Relaxed surfaces of Ga2Co3Mn3 (R3m)

Miller indices refer to the conventional cell with roughly a = 4.1 Å, c = 20.0 Å. A slab's termination, or an adsorbate's site, needn't be the most stable one. Unless it was free, the lattice is the bulk crystal's, which may come from another functional.

A (11-20) slab with H added as an adsorbate (Co15Ga10HMn15, net moment 29.1 μB), relaxed in RPBE with the first 24 atoms held:
41
Lattice="7.1372 0 0 2.3791 6.7413 0 0 0 22.5213" pbc="T T F"
Ga 4.812 3.305 5.644
Ga 7.143 0.104 5.81
Mn 2.379 4.219 5.849
Mn 7.098 5.135 5.842
Mn 2.403 1.623 5.897
Co 4.805 0.877 5.989
Co 7.125 2.557 5.988
Co 4.673 5.808 5.96
Co 3.61 2.565 7.912
Mn 5.93 4.199 7.903
Co 8.312 5.879 7.93
Ga 3.559 0.063 7.956
Co 1.186 0.827 7.956
Mn 5.955 1.66 7.961
Ga 1.212 3.292 7.962
Mn 3.548 5.086 7.979
Ga 7.127 0.063 10.011
Co 4.755 0.819 10.011
Mn 2.394 1.668 10.011
Co 7.144 2.562 10.011
Ga 4.759 3.285 10.011
Mn 2.377 4.214 10.011
Mn 7.137 5.086 10.011
Co 4.757 5.877 10.011
Ga 1.215 3.294 12.035
Mn 3.537 5.088 12.047
Ga 3.554 0.07 12.074
Co 1.184 0.829 12.065
Mn 5.954 1.664 12.06
Co 3.607 2.567 12.115
Mn 5.935 4.2 12.125
Co 8.307 5.877 12.095
Co 4.815 0.901 14.033
Co 7.162 2.593 14.026
Co 4.662 5.807 14.062
Ga 7.141 0.119 14.207
Mn 2.403 1.612 14.16
Mn 2.364 4.218 14.163
Mn 7.075 5.183 14.2
Ga 4.828 3.313 14.384
H 1.275 2.95 15.077

A (11-20) slab with H added as an adsorbate (Co15Ga10HMn15, net moment 29.3 μB), relaxed in RPBE with the first 24 atoms held:
41
Lattice="7.1372 0 0 2.3791 6.7413 0 0 0 22.5213" pbc="T T F"
Ga 4.812 3.305 5.644
Ga 7.143 0.104 5.81
Mn 2.379 4.219 5.849
Mn 7.098 5.135 5.842
Mn 2.403 1.623 5.897
Co 4.805 0.877 5.989
Co 7.125 2.557 5.988
Co 4.673 5.808 5.96
Co 3.61 2.565 7.912
Mn 5.93 4.199 7.903
Co 8.312 5.879 7.93
Ga 3.559 0.063 7.956
Co 1.186 0.827 7.956
Mn 5.955 1.66 7.961
Ga 1.212 3.292 7.962
Mn 3.548 5.086 7.979
Ga 7.127 0.063 10.011
Co 4.755 0.819 10.011
Mn 2.394 1.668 10.011
Co 7.144 2.562 10.011
Ga 4.759 3.285 10.011
Mn 2.377 4.214 10.011
Mn 7.137 5.086 10.011
Co 4.757 5.877 10.011
Ga 3.558 0.067 12.045
Co 1.189 0.829 12.066
Mn 5.95 1.655 12.06
Co 3.608 2.568 12.108
Ga 1.211 3.291 12.061
Mn 5.928 4.201 12.126
Mn 3.55 5.093 12.05
Co 8.307 5.874 12.092
Co 7.116 2.547 14.029
Co 4.79 0.863 14.053
Mn 2.402 1.631 14.15
Co 4.684 5.807 14.095
Ga 7.139 0.102 14.207
Mn 2.391 4.222 14.161
Mn 7.119 5.12 14.211
Ga 4.812 3.291 14.383
H 3.544 0.054 14.92

A (11-20) slab with Cl added as an adsorbate (ClCo15Ga10Mn15, net moment 29.9 μB), relaxed in RPBE with the first 24 atoms held:
41
Lattice="7.1372 0 0 2.3791 6.7413 0 0 0 22.5213" pbc="T T F"
Ga 4.812 3.305 5.644
Ga 7.143 0.104 5.81
Mn 2.379 4.219 5.849
Mn 7.098 5.135 5.842
Mn 2.403 1.623 5.897
Co 4.805 0.877 5.989
Co 7.125 2.557 5.988
Co 4.673 5.808 5.96
Co 3.61 2.565 7.912
Mn 5.93 4.199 7.903
Co 8.312 5.879 7.93
Ga 3.559 0.063 7.956
Co 1.186 0.827 7.956
Mn 5.955 1.66 7.961
Ga 1.212 3.292 7.962
Mn 3.548 5.086 7.979
Ga 7.127 0.063 10.011
Co 4.755 0.819 10.011
Mn 2.394 1.668 10.011
Co 7.144 2.562 10.011
Ga 4.759 3.285 10.011
Mn 2.377 4.214 10.011
Mn 7.137 5.086 10.011
Co 4.757 5.877 10.011
Mn 3.537 5.082 12.036
Ga 3.559 0.069 12.063
Co 1.182 0.829 12.055
Mn 5.956 1.674 12.066
Co 3.6 2.571 12.102
Ga 1.211 3.295 12.058
Mn 5.939 4.209 12.113
Co 8.3 5.874 12.107
Co 4.802 0.886 14.041
Co 7.11 2.571 14.046
Co 4.666 5.825 14.046
Mn 2.412 1.599 14.118
Ga 7.142 0.127 14.174
Mn 2.4 4.26 14.169
Mn 7.059 5.162 14.217
Ga 4.781 3.31 14.322
Cl 8.068 3.617 15.947

A (11-20) slab with Cl added as an adsorbate (ClCo15Ga10Mn15, net moment 29.2 μB), relaxed in RPBE with the first 24 atoms held:
41
Lattice="7.1372 0 0 2.3791 6.7413 0 0 0 22.5213" pbc="T T F"
Ga 4.812 3.305 5.644
Ga 7.143 0.104 5.81
Mn 2.379 4.219 5.849
Mn 7.098 5.135 5.842
Mn 2.403 1.623 5.897
Co 4.805 0.877 5.989
Co 7.125 2.557 5.988
Co 4.673 5.808 5.96
Co 3.61 2.565 7.912
Mn 5.93 4.199 7.903
Co 8.312 5.879 7.93
Ga 3.559 0.063 7.956
Co 1.186 0.827 7.956
Mn 5.955 1.66 7.961
Ga 1.212 3.292 7.962
Mn 3.548 5.086 7.979
Ga 7.127 0.063 10.011
Co 4.755 0.819 10.011
Mn 2.394 1.668 10.011
Co 7.144 2.562 10.011
Ga 4.759 3.285 10.011
Mn 2.377 4.214 10.011
Mn 7.137 5.086 10.011
Co 4.757 5.877 10.011
Ga 3.562 0.075 12.055
Co 1.19 0.833 12.058
Mn 5.942 1.655 12.069
Co 3.602 2.567 12.099
Ga 1.21 3.298 12.055
Mn 5.934 4.219 12.114
Mn 3.546 5.087 12.055
Co 8.302 5.875 12.092
Co 7.127 2.546 14.031
Co 4.791 0.863 14.064
Mn 2.384 1.661 14.147
Co 4.712 5.82 14.053
Ga 7.153 0.094 14.162
Mn 2.385 4.222 14.162
Mn 7.142 5.093 14.231
Ga 4.81 3.301 14.311
Cl 5.992 6.671 15.87
